Relaxed surfaces of Ti4Al13Zr3 (P4/mmm)

Miller indices refer to the conventional cell with roughly a = 4.0 Å, c = 20.6 Å. A slab's termination, or an adsorbate's site, needn't be the most stable one. Unless it was free, the lattice is the bulk crystal's, which may come from another functional.

A (115) slab (65 Al, 20 Ti and 15 Zr atoms, net moment 14.8 μB), relaxed in r2SCAN:
100
Lattice="5.6972 0 0 2.8486 25.0517 0 0 0 24.5685" pbc="T T F"
Al 1.42 2.732 7.329
Al 4.277 2.732 7.329
Al 2.849 5.266 7.3
Al 1.431 7.763 7.3
Al 4.266 7.763 7.3
Al 5.697 10.279 7.299
Al 5.697 0.23 7.375
Al 4.295 12.776 7.444
Al 7.099 12.776 7.444
Al 4.272 22.74 7.49
Al 7.122 22.74 7.49
Zr 5.697 5.245 7.612
Zr 2.849 10.271 7.647
Al 2.849 15.282 7.603
Al 5.697 20.322 7.616
Zr 2.849 0.235 7.693
Ti 5.697 15.151 7.698
Ti 4.276 17.782 7.81
Ti 7.118 17.782 7.81
Ti 2.849 20.351 7.896
Al 5.697 3.585 9.846
Al 1.443 6.135 9.817
Al 4.255 6.135 9.817
Al 2.849 8.582 9.81
Al 1.406 1.131 9.894
Al 4.291 1.131 9.894
Zr 2.849 3.623 9.916
Zr 5.697 8.631 9.888
Al 1.404 11.161 9.876
Al 4.294 11.161 9.876
Ti 2.849 13.494 9.885
Al 5.697 13.649 9.972
Ti 4.268 16.095 9.985
Ti 7.126 16.095 9.985
Al 2.849 18.609 10.048
Al 4.287 21.174 9.997
Al 7.107 21.174 9.997
Al 5.697 23.646 9.952
Zr 2.849 23.674 10.025
Ti 5.697 18.813 10.098
Ti 5.697 11.877 12.12
Al 1.425 4.493 12.233
Al 4.272 4.493 12.233
Zr 2.849 6.998 12.198
Al 5.697 6.991 12.2
Al 1.421 9.526 12.22
Al 4.276 9.526 12.22
Al 2.849 1.999 12.284
Zr 5.697 1.999 12.284
Al 2.849 12.044 12.271
Ti 4.273 14.525 12.284
Ti 7.121 14.525 12.284
Al 5.697 17.006 12.297
Al 4.27 19.523 12.348
Al 7.124 19.523 12.348
Al 4.274 24.556 12.335
Al 7.12 24.556 12.335
Ti 2.849 17.172 12.449
Al 2.849 22.058 12.369
Zr 5.697 22.051 12.37
Zr 5.697 5.375 14.544
Ti 2.849 10.236 14.471
Al 5.697 10.44 14.52
Al 2.849 5.403 14.617
Al 1.439 7.876 14.571
Al 4.259 7.876 14.571
Ti 4.277 12.954 14.584
Ti 7.117 12.954 14.584
Al 2.849 15.401 14.597
Zr 2.849 0.374 14.653
Al 5.697 0.413 14.722
Al 1.406 2.867 14.675
Al 4.291 2.867 14.675
Ti 5.697 15.556 14.683
Al 4.252 17.889 14.693
Al 7.142 17.889 14.693
Zr 2.849 20.418 14.681
Al 5.697 20.467 14.758
Al 4.291 22.915 14.752
Al 7.103 22.915 14.752
Ti 5.697 8.698 16.672
Ti 1.427 11.268 16.758
Ti 4.27 11.268 16.758
Zr 2.849 3.763 16.875
Ti 2.849 13.899 16.871
Zr 5.697 18.779 16.921
Al 2.849 8.728 16.952
Al 5.697 13.768 16.965
Zr 2.849 23.805 16.957
Al 1.424 6.31 17.079
Al 4.274 6.31 17.079
Al 4.25 16.273 17.125
Al 7.144 16.273 17.125
Al 1.42 1.265 17.239
Al 4.277 1.265 17.239
Al 5.697 3.768 17.193
Al 2.849 18.771 17.269
Al 4.279 21.286 17.269
Al 7.115 21.286 17.269
Al 5.697 23.784 17.269

A (001) slab (13 Al, 4 Ti and 3 Zr atoms, net moment 1 μB), relaxed in r2SCAN with the first 8 atoms held:
20
Lattice="4.0285 0 0 0 4.0285 0 0 0 33.5426" pbc="T T F"
Al 2.014 0 13.736
Al 0 2.014 13.736
Ti 0 0 15.572
Al 2.014 2.014 15.803
Ti 2.014 0 17.804
Ti 0 2.014 17.804
Al 2.014 2.014 19.806
Ti 0 0 20.037
Al 2.014 2.014 7.406
Zr 0 0 7.593
Al 2.014 0 9.531
Al 0 2.014 9.531
Zr 0 0 11.626
Al 2.014 2.014 11.616
Al 2.014 0 21.892
Al 0 2.014 21.892
Zr 0 0 23.969
Al 2.014 2.014 24.054
Al 2.014 0 26.119
Al 0 2.014 26.119

A (113) slab (52 Al, 16 Ti and 12 Zr atoms, net moment 9.1 μB), relaxed in r2SCAN:
80
Lattice="5.6972 0 0 2.8486 22.3105 0 0 0 26.011" pbc="T T F"
Al 4.286 14.69 7.665
Al 7.108 14.69 7.665
Al 5.697 12.26 7.837
Zr 2.849 12.269 8.176
Al 1.43 9.798 8.355
Al 4.267 9.798 8.355
Al 2.849 20.787 8.543
Ti 5.697 20.755 8.666
Al 2.849 7.382 8.852
Zr 5.697 7.431 9.16
Ti 4.29 18.436 9.21
Ti 7.104 18.436 9.21
Al 1.424 4.934 9.342
Al 4.273 4.934 9.342
Al 5.697 16.005 9.607
Ti 2.849 15.844 9.741
Al 5.697 2.539 9.835
Zr 2.849 2.545 10.116
Al 4.291 13.574 10.204
Al 7.103 13.574 10.204
Al 1.425 0.037 10.418
Al 4.272 0.037 10.418
Al 2.849 11.081 10.669
Zr 5.697 11.139 10.735
Al 1.445 8.711 11.17
Al 4.252 8.711 11.17
Al 5.697 19.768 11.174
Ti 2.849 20.01 11.183
Al 5.697 6.233 11.664
Zr 2.849 6.282 11.726
Ti 4.279 17.329 11.696
Ti 7.116 17.329 11.696
Al 1.407 3.839 12.134
Al 4.29 3.839 12.134
Ti 5.697 14.759 12.202
Al 2.849 14.944 12.318
Al 2.849 1.371 12.659
Zr 5.697 1.373 12.663
Al 4.288 12.482 12.85
Al 7.106 12.482 12.85
Al 4.288 21.228 13.161
Al 7.106 21.228 13.161
Zr 2.849 10.027 13.348
Al 5.697 10.028 13.352
Al 2.849 18.766 13.693
Ti 5.697 18.951 13.809
Al 1.441 7.561 13.877
Al 4.256 7.561 13.877
Zr 5.697 5.117 14.285
Al 2.849 5.166 14.347
Ti 4.279 16.381 14.315
Ti 7.116 16.381 14.315
Al 1.403 2.689 14.841
Al 4.294 2.689 14.841
Ti 2.849 13.7 14.828
Al 5.697 13.942 14.837
Zr 2.849 0.26 15.276
Al 5.697 0.318 15.342
Al 4.274 11.362 15.593
Al 7.121 11.362 15.593
Al 4.291 20.136 15.807
Al 7.103 20.136 15.807
Zr 5.697 8.855 15.895
Al 2.849 8.86 16.176
Ti 2.849 17.866 16.27
Al 5.697 17.705 16.404
Al 1.424 6.466 16.669
Al 4.273 6.466 16.669
Ti 4.29 15.274 16.801
Ti 7.104 15.274 16.801
Zr 2.849 3.968 16.851
Al 5.697 4.017 17.159
Ti 5.697 12.954 17.345
Al 2.849 12.923 17.468
Al 1.419 1.601 17.656
Al 4.278 1.601 17.656
Zr 2.849 21.441 17.835
Al 5.697 21.45 18.174
Al 4.286 19.02 18.346
Al 7.108 19.02 18.346

A (100) slab (39 Al, 12 Ti and 9 Zr atoms, net moment 5.9 μB), relaxed in r2SCAN with the first 20 atoms held:
60
Lattice="4.0285 0 0 0 20.6089 0 0 0 25.0712" pbc="T T F"
Ti 2.014 0 11.528
Ti 0 2.232 11.528
Al 2.014 4.069 11.528
Zr 0 6.168 11.528
Al 2.014 8.238 11.528
Zr 0 10.304 11.528
Al 2.014 12.371 11.528
Zr 0 14.441 11.528
Al 2.014 16.54 11.528
Ti 0 18.377 11.528
Ti 0 0 13.543
Al 2.014 2.001 13.543
Al 0 4.069 13.543
Al 2.014 6.195 13.543
Al 0 8.238 13.543
Al 2.014 10.304 13.543
Al 0 12.371 13.543
Al 2.014 14.414 13.543
Al 0 16.54 13.543
Al 2.014 18.608 13.543
Al 2.014 8.218 7.351
Al 2.014 12.391 7.351
Al 2.014 4.024 7.472
Zr 0 6.13 7.544
Zr 0 10.304 7.527
Zr 0 14.479 7.544
Al 2.014 16.585 7.472
Ti 0 2.079 7.638
Ti 0 18.53 7.638
Ti 2.014 0 7.684
Al 0 8.235 9.437
Al 0 12.374 9.437
Al 2.014 2.004 9.547
Al 0 4.089 9.495
Al 2.014 6.173 9.471
Al 2.014 10.304 9.452
Al 2.014 14.436 9.471
Al 0 16.52 9.495
Al 2.014 18.605 9.547
Ti 0 0 9.601
Ti 0 2.263 15.52
Ti 0 18.346 15.52
Ti 2.014 0 15.572
Al 2.014 4.141 15.56
Zr 0 6.2 15.56
Al 2.014 8.251 15.642
Zr 0 10.304 15.563
Al 2.014 12.358 15.642
Zr 0 14.409 15.56
Al 2.014 16.468 15.56
Ti 0 0 17.348
Al 2.014 2.125 17.394
Al 2.014 18.484 17.394
Al 0 4.093 17.608
Al 0 16.516 17.608
Al 2.014 6.161 17.683
Al 0 8.245 17.698
Al 2.014 10.304 17.706
Al 0 12.364 17.698
Al 2.014 14.448 17.683
